Relaxed structures: P21/m Ta2Se3(10-1) on I4/mmm Bi2O2Se(103)

3 cells of Ta2Se3(10-1) on 3 of Bi2O2Se(103), with [1-11] along [3-3-1]; the film is strained by +0.5% and −3.6% in the plane and +1.5% along its normal. The learned potential PET-MAD placed the film on the substrate, for up to three pairs of terminations. DFT then relaxed up to 6 Å on each side of the interface, with the rest of the substrate held and the rest of the film rigid, and the same atoms of each slab alone.

The interface (48 Bi, 48 O, 60 Se and 24 Ta atoms), relaxed in r2SCAN+rVV10:
180
Lattice="-5.8267 -8.4443 0 5.8267 -8.4443 0 0 0 46.08" pbc="T T F"
O -1.971 -10.204 6.619
O 1.914 -10.204 6.619
O -0.029 -1.759 6.619
Bi -1.965 -12.443 7.148
Bi 1.919 -12.443 7.148
Bi -0.023 -3.998 7.148
Se -0.012 -14.897 7.413
Se -1.955 -6.453 7.413
Se 1.93 -6.453 7.413
Bi -3.964 -9.367 7.453
Bi -0.08 -9.367 7.453
Bi 3.804 -9.367 7.453
O -0.02 -11.511 7.958
O -1.963 -3.067 7.958
O 1.922 -3.067 7.958
O -1.952 -12.75 9.343
O 1.933 -12.75 9.343
O -0.009 -4.306 9.343
Bi -3.889 -6.596 9.747
Bi -0.004 -6.596 9.747
Bi 3.88 -6.596 9.747
Se -1.916 -9.255 9.977
Se 1.968 -9.255 9.977
Se 0.026 -0.81 9.977
Bi -0.011 -11.906 10.296
Bi -1.953 -3.462 10.296
Bi 1.931 -3.462 10.296
O -0.008 -14.091 10.764
O -1.95 -5.647 10.764
O 1.934 -5.647 10.764
O -3.885 -7.039 12.128
O 0 -7.039 12.128
O 3.885 -7.039 12.128
Bi -3.884 -9.292 12.664
Bi 0 -9.292 12.664
Bi 3.885 -9.292 12.664
Se -1.942 -11.931 12.831
Se 1.942 -11.931 12.831
Se 0 -3.487 12.831
Bi 0 -14.57 12.999
Bi -1.942 -6.126 12.999
Bi 1.942 -6.126 12.999
O 0 -16.823 13.534
O -1.942 -8.379 13.534
O 1.942 -8.379 13.534
O -3.884 -9.719 14.94
O 0 -9.719 14.94
O 3.885 -9.719 14.94
Bi 0 -11.972 15.475
Bi -1.942 -3.528 15.475
Bi 1.942 -3.528 15.475
Se -3.884 -6.167 15.643
Se 0 -6.167 15.643
Se 3.885 -6.167 15.643
Bi -1.942 -8.806 15.81
Bi 1.942 -8.806 15.81
Bi 0 -0.362 15.81
O -1.942 -11.059 16.346
O 1.942 -11.059 16.346
O 0 -2.615 16.346
O 0 -12.4 17.752
O -1.942 -3.955 17.752
O 1.942 -3.955 17.752
Bi 0 -14.653 18.287
Bi -1.942 -6.208 18.287
Bi 1.942 -6.208 18.287
Se -3.884 -8.848 18.454
Se 0 -8.848 18.454
Se 3.885 -8.848 18.454
Bi -1.942 -11.487 18.622
Bi 1.942 -11.487 18.622
Bi 0 -3.042 18.622
O -1.942 -13.74 19.157
O 1.942 -13.74 19.157
O 0 -5.295 19.157
O 0 -15.08 20.563
O -1.942 -6.636 20.563
O 1.942 -6.636 20.563
Bi -1.942 -8.889 21.099
Bi 1.942 -8.889 21.099
Bi 0 -0.444 21.099
Se 0 -11.528 21.266
Se -1.942 -3.084 21.266
Se 1.942 -3.084 21.266
Bi -3.885 -5.723 21.433
Bi 0 -5.723 21.433
Bi 3.885 -5.723 21.433
O -3.884 -7.976 21.969
O 0 -7.976 21.969
O 3.885 -7.976 21.969
O -0.065 -0.912 23.342
O -1.933 -9.331 23.355
O 1.961 -9.329 23.367
Bi -1.987 -11.548 23.863
Bi 1.94 -11.498 23.926
Bi -0.053 -3.115 23.955
Se -1.969 -5.838 24.099
Se 2.046 -5.755 24.058
Bi 3.91 -8.384 24.221
Se 0.075 -14.191 24.252
Bi -3.848 -8.396 24.301
Bi -0.074 -8.376 24.264
O -3.937 -10.699 24.762
O 0.021 -10.663 24.791
O 3.86 -10.607 24.871
O -1.994 -11.948 26.118
O -0.086 -3.597 26.238
O 2.007 -11.957 26.267
Se -2.038 -8.64 26.632
Bi 3.869 -5.646 26.63
Bi 1.684 -14.048 26.68
Bi 0.249 -5.733 26.702
Se -0.06 -0.165 26.727
Bi -3.888 -10.967 27.023
Bi -0.073 -10.894 27.027
Se 1.924 -8.636 27.024
Bi 3.885 -10.637 27.087
O -0.086 -13.214 27.459
O 2.026 -4.869 27.497
O -0.595 -5.707 28.595
Se -2.363 -11.461 29.888
Se -4.284 -8.713 29.861
Se -0.893 -8.377 29.932
Se -3.032 -5.481 29.939
Se 1.083 -11.11 30.031
Se -0.536 -14.456 30.098
Se 4.035 -9.059 30.305
Se 2.091 -6.123 30.332
Se 0.191 -3.326 30.32
Ta -0.439 -5.803 30.511
Ta 3.534 -11.544 30.826
Ta 1.565 -8.569 30.784
Ta -2.826 -7.623 31.602
Ta 1.013 -13.256 31.685
Ta -0.913 -10.388 31.662
Ta 0.121 -16.312 31.797
Ta -1.989 -13.137 31.754
Ta -3.878 -10.408 31.8
Ta 3.406 -9.443 32.837
Ta 1.487 -6.636 32.798
Ta -0.514 -3.787 32.804
Se -1.011 -6.268 33.114
Se 2.837 -11.906 33.246
Se 0.925 -9.075 33.214
Se -4.275 -6.565 33.44
Se -0.415 -12.13 33.46
Se -2.321 -9.306 33.474
Se 3.967 -6.949 33.599
Se 2.018 -4.115 33.574
Se 0.089 -1.329 33.65
Se 3.276 -9.545 35.936
Se 1.334 -6.73 35.936
Se -0.608 -3.915 35.936
Se 1.854 -12.74 36.069
Se -0.088 -9.925 36.069
Se -2.031 -7.11 36.069
Se 0.565 -15.797 36.263
Se -1.377 -12.982 36.263
Se -3.32 -10.168 36.263
Ta 3.873 -7.023 36.619
Ta 1.931 -4.208 36.619
Ta -0.012 -1.393 36.619
Ta 3.356 -11.619 37.76
Ta 1.414 -8.804 37.76
Ta -0.528 -5.989 37.76
Ta 0.431 -11.648 37.858
Ta -1.511 -8.833 37.858
Ta -3.454 -6.018 37.858
Ta -0.12 -16.248 38.639
Ta -2.062 -13.433 38.639
Ta -4.004 -10.618 38.639
Se 3.259 -7.427 39.19
Se 1.317 -4.612 39.19
Se -0.625 -1.797 39.19
Se 0.373 -13.803 39.512
Se -1.569 -10.988 39.512
Se -3.512 -8.173 39.512
Se 1.913 -10.535 39.597
Se -0.029 -7.721 39.597
Se -1.971 -4.906 39.597

The strained slab of P21/m Ta2Se3(10-1) alone (36 Se and 24 Ta atoms), relaxed in r2SCAN+rVV10:
60
Lattice="-5.8267 -8.4443 0 5.8267 -8.4443 0 0 0 23.04" pbc="T T F"
Se -2.392 -11.437 6.598
Se -4.283 -8.702 6.611
Se 1.075 -11.056 6.695
Se -0.848 -8.25 6.653
Se -2.829 -5.458 6.721
Se -0.47 -14.349 6.795
Se 4.031 -9.018 7.057
Se 2.076 -6.144 7.06
Se 0.134 -3.368 7.076
Ta 3.502 -11.462 7.61
Ta 1.586 -8.596 7.6
Ta -0.386 -5.807 7.603
Ta 1.021 -13.12 8.407
Ta -0.91 -10.368 8.364
Ta -2.789 -7.669 8.388
Ta 0.125 -16.249 8.512
Ta -1.978 -13.09 8.476
Ta -3.849 -10.42 8.535
Ta 3.402 -9.403 9.606
Ta 1.461 -6.587 9.598
Ta -0.51 -3.797 9.609
Se 2.843 -11.867 10.033
Se 0.918 -9.045 10.012
Se -1.027 -6.264 10.023
Se -4.265 -6.503 10.124
Se -0.412 -12.086 10.198
Se -2.312 -9.326 10.231
Se 3.991 -6.897 10.303
Se 2.039 -4.075 10.345
Se 0.098 -1.284 10.36
Se 3.287 -9.508 12.702
Se 1.344 -6.693 12.702
Se -0.598 -3.879 12.702
Se 1.864 -12.704 12.835
Se -0.078 -9.889 12.835
Se -2.02 -7.074 12.835
Se 0.576 -15.761 13.029
Se -1.367 -12.946 13.029
Se -3.309 -10.131 13.029
Ta 3.883 -6.986 13.385
Ta 1.941 -4.172 13.385
Ta -0.001 -1.357 13.385
Ta 3.367 -11.582 14.527
Ta 1.424 -8.768 14.527
Ta -0.518 -5.953 14.527
Ta 0.441 -11.611 14.624
Ta -1.501 -8.797 14.624
Ta -3.443 -5.982 14.624
Ta -0.109 -16.211 15.405
Ta -2.051 -13.396 15.405
Ta -3.994 -10.582 15.405
Se 3.27 -7.39 15.956
Se 1.328 -4.575 15.956
Se -0.615 -1.761 15.956
Se 0.383 -13.767 16.279
Se -1.559 -10.952 16.279
Se -3.501 -8.137 16.279
Se 1.924 -10.499 16.363
Se -0.018 -7.684 16.363
Se -1.961 -4.869 16.363
